Relaxed surfaces of ZrPbMo2S6 (P63/mcm)

Miller indices refer to the conventional cell with roughly a = 5.8 Å, c = 14.8 Å. A slab's termination, or an adsorbate's site, needn't be the most stable one. Unless it was free, the lattice is the bulk crystal's, which may come from another functional.

A (11-21) slab (16 Mo, 8 Pb, 48 S and 8 Zr atoms), relaxed in r2SCAN with the first 34 atoms held:
80
Lattice="10.0003 0 0 5.0002 15.0859 0 0 0 25.6256" pbc="T T F"
S 5 1.166 10.62
S 10 8.661 10.869
S 1.765 4.248 11.047
S 8.235 4.248 11.047
S 3.235 8.628 11.037
S 6.766 8.628 11.037
Pb 5 13.981 11.042
S 5 4.215 11.215
S 10 11.71 11.463
S 6.766 11.677 11.631
S 13.235 11.677 11.631
Mo 3.333 2.529 11.75
Mo 6.667 2.529 11.75
Zr 10 2.529 11.75
Pb 10 6.162 12.459
Mo 3.333 9.795 13.167
Mo 6.667 9.795 13.167
Zr 10 9.795 13.167
S 3.235 0.647 13.286
S 6.766 0.647 13.286
S 10 0.614 13.454
S 5 8.108 13.702
S 3.235 3.696 13.881
S 6.766 3.696 13.881
S 8.235 8.076 13.87
S 11.766 8.076 13.87
Pb 10 13.429 13.875
S 10 3.663 14.048
S 5 11.158 14.297
S 8.235 11.125 14.465
S 11.766 11.125 14.465
Mo 1.667 1.976 14.584
Zr 5 1.976 14.584
Mo 8.334 1.976 14.584
S 5 9.748 6.182
S 3.23 1.743 7.562
S 6.77 1.743 7.562
Zr 10 10.362 7.769
Mo 3.603 10.606 7.818
Mo 6.397 10.606 7.818
S 10 1.689 7.876
S 3.221 4.772 8.118
S 6.78 4.772 8.118
S 7.962 8.896 8.232
S 12.039 8.896 8.232
Pb 10 14.889 8.2
S 10 4.726 8.436
S 8.26 12.038 8.475
S 11.74 12.038 8.475
S 5 12.278 8.696
Zr 5 3.085 8.821
Mo 1.607 3.067 8.925
Mo 8.393 3.067 8.925
Pb 5 6.404 9.353
Mo 8.349 10.321 10.298
Mo 11.651 10.321 10.298
Zr 5 10.325 10.37
S 1.771 1.196 10.469
S 8.229 1.196 10.469
Pb 5 5.88 15.454
Mo 8.345 9.25 15.984
Mo 11.655 9.25 15.984
Zr 5 9.215 16.092
S 5 0.007 16.283
S 1.787 0.176 16.33
S 8.213 0.176 16.33
S 10 7.599 16.494
S 1.9 3.346 16.683
S 8.101 3.346 16.683
Pb 5 12.507 16.699
S 3.223 7.507 16.793
S 6.777 7.507 16.793
Mo 3.591 1.681 17.072
Mo 6.409 1.681 17.072
S 10 10.515 17.107
Zr 10 1.666 17.157
S 6.764 10.56 17.357
S 13.237 10.56 17.357
Pb 10 5.275 17.637
S 5 2.723 18.598

A (21-33) slab (24 Mo, 12 Pb, 72 S and 12 Zr atoms), relaxed in r2SCAN with the first 46 atoms held:
120
Lattice="15.2757 0 0 1.0911 15.8555 0 0 0 25.367" pbc="T T F"
Mo 2.182 1.204 10.736
S 11.746 15.397 10.734
S 3.979 2.84 10.807
Zr 4.364 9.019 11.03
S 2.438 7.33 11.098
S 11.361 10.669 11.067
S 7.188 2.682 11.221
Mo 5.456 0.979 11.324
Pb 14.185 4.887 11.471
S 14.57 10.51 11.481
S 14.89 15.119 11.461
Mo 7.638 8.794 11.618
S 5.905 7.092 11.721
S 10.655 2.443 11.845
Zr 8.729 0.754 11.912
S 2.824 14.96 11.876
S 9.114 6.933 12.135
Mo 10.911 8.569 12.206
S 2.438 10.231 12.208
Pb 4.364 12.477 12.354
Mo 12.002 0.529 12.501
S 6.291 14.722 12.499
S 13.799 2.164 12.572
Zr 14.185 8.344 12.795
S 5.905 9.993 12.832
S 12.258 6.655 12.862
S 1.732 2.006 12.986
Mo 15.276 0.303 13.089
Pb 8.729 4.211 13.236
S 9.114 9.834 13.246
S 9.435 14.443 13.226
Mo 2.182 8.118 13.383
S 0.45 6.416 13.486
S 5.2 1.767 13.61
S 12.644 14.284 13.64
Zr 3.273 0.078 13.677
S 3.659 6.257 13.9
Mo 5.456 7.893 13.971
S 12.258 9.556 13.973
Pb 14.185 11.801 14.118
S 8.344 1.489 14.337
S 16.111 14.046 14.264
Mo 7.638 15.708 14.266
S 6.803 5.979 14.627
Zr 8.729 7.668 14.56
S 15.726 9.317 14.596
S 2.99 2.49 6.242
S 6.937 10.436 6.783
S 6.421 2.748 7.398
S 13.31 8.706 7.548
Zr 15.18 10.218 7.709
S 10.141 11.555 7.66
S 9.416 0.699 8.002
Mo 1.604 2.313 7.966
S 1.526 8.365 8.152
S 12.624 0.478 8.33
Pb 9.886 6.07 8.338
Zr 4.239 2.032 8.496
Pb 2.265 5 8.519
Mo 3.371 9.915 8.452
S 4.739 8.024 8.574
Mo 6.315 9.804 8.703
S 13.443 11.692 8.686
S 0.824 0.306 8.906
Pb 14.988 13.992 8.902
Mo 7.7 1.894 9.037
S 9.431 3.544 9.081
Zr 9.81 9.773 9.244
S 1.571 11.358 9.248
S 7.93 7.993 9.265
S 12.654 3.419 9.446
Mo 10.887 1.675 9.582
S 4.793 11.342 9.649
S 5.072 15.75 9.658
Pb 9.954 13.066 9.8
S 11.364 7.814 9.939
Mo 13.143 9.48 9.85
Zr 14.129 1.481 10.116
S 0.877 3.168 10.1
S 8.271 15.666 10.072
S 7.851 10.9 10.349
S 14.585 7.6 10.388
Mo 1.104 9.238 10.411
S 11.545 1.299 14.762
Mo 10.836 15.446 14.921
S 3.633 9.171 15.059
S 4.008 13.719 15.071
Mo 12.014 7.422 15.172
S 10.241 5.631 15.338
S 7.205 13.574 15.298
S 15.056 1.107 15.407
Pb 3.408 3.757 15.374
Zr 14.215 15.232 15.51
S 13.457 5.576 15.682
Mo 15.179 7.175 15.735
Pb 8.747 11.018 15.721
S 6.77 8.911 15.827
Mo 2.21 15.027 15.981
S 10.437 13.332 16.143
S 2.923 0.755 16.185
Zr 3.179 6.986 16.307
S 1.352 5.266 16.422
S 6.087 0.755 16.457
S 10.245 8.65 16.491
Mo 5.617 14.826 16.53
Pb 13.079 2.702 16.56
Pb 1.765 10.508 16.733
Mo 6.929 6.793 16.802
S 13.466 8.354 16.804
S 13.637 12.892 16.753
S 9.364 0.407 17.225
Mo 9.266 6.644 17.236
Zr 8.487 14.637 17.158
Mo 12.211 14.583 17.335
S 4.834 5.541 17.396
S 1.298 8.129 17.636
S 1.489 14.244 17.829
S 12.632 0.29 18.037
S 6.418 13.978 18.506
S 7.84 6.091 18.895
